Relaxed crystal structures

NaHg2O2Br (P6222), relaxed in r2SCAN:
{"group": "P6_222", "cell": {"a": 6.592, "c": 9.815}, "sites": [["Na", "3a", 0, 0, 0], ["Hg", "6f", 0.5, 0, 0.1699], ["O", "6j", 0.1479, 0.2958, 0.5], ["Br", "3d", 0.5, 0, 0.5]]}

NaAg2SbO4 (P2/c), relaxed in r2SCAN:
{"group": "P2/c", "cell": {"a": 5.953, "b": 6.794, "c": 5.345, "beta": 98.24}, "sites": [["Sb", "2e", 0, 0.122, 0.25], ["Na", "2e", 0, 0.6096, 0.25], ["Ag", "2f", 0.5, 0.8085, 0.25], ["Ag", "2f", 0.5, 0.3613, 0.25], ["O", "4g", 0.1793, 0.0932, -0.0434], ["O", "4g", 0.2, 0.3271, 0.4163]]}

NaAg2BiO4 (P2/c), relaxed in r2SCAN:
{"group": "P2/c", "cell": {"a": 5.918, "b": 6.91, "c": 5.59, "beta": 99.18}, "sites": [["Bi", "2e", 0, 0.1276, 0.25], ["Na", "2e", 0, 0.6132, 0.25], ["Ag", "2f", 0.5, 0.8034, 0.25], ["Ag", "2f", 0.5, 0.3668, 0.25], ["O", "4g", 0.1946, 0.0998, -0.0445], ["O", "4g", 0.2114, 0.3423, 0.4298]]}
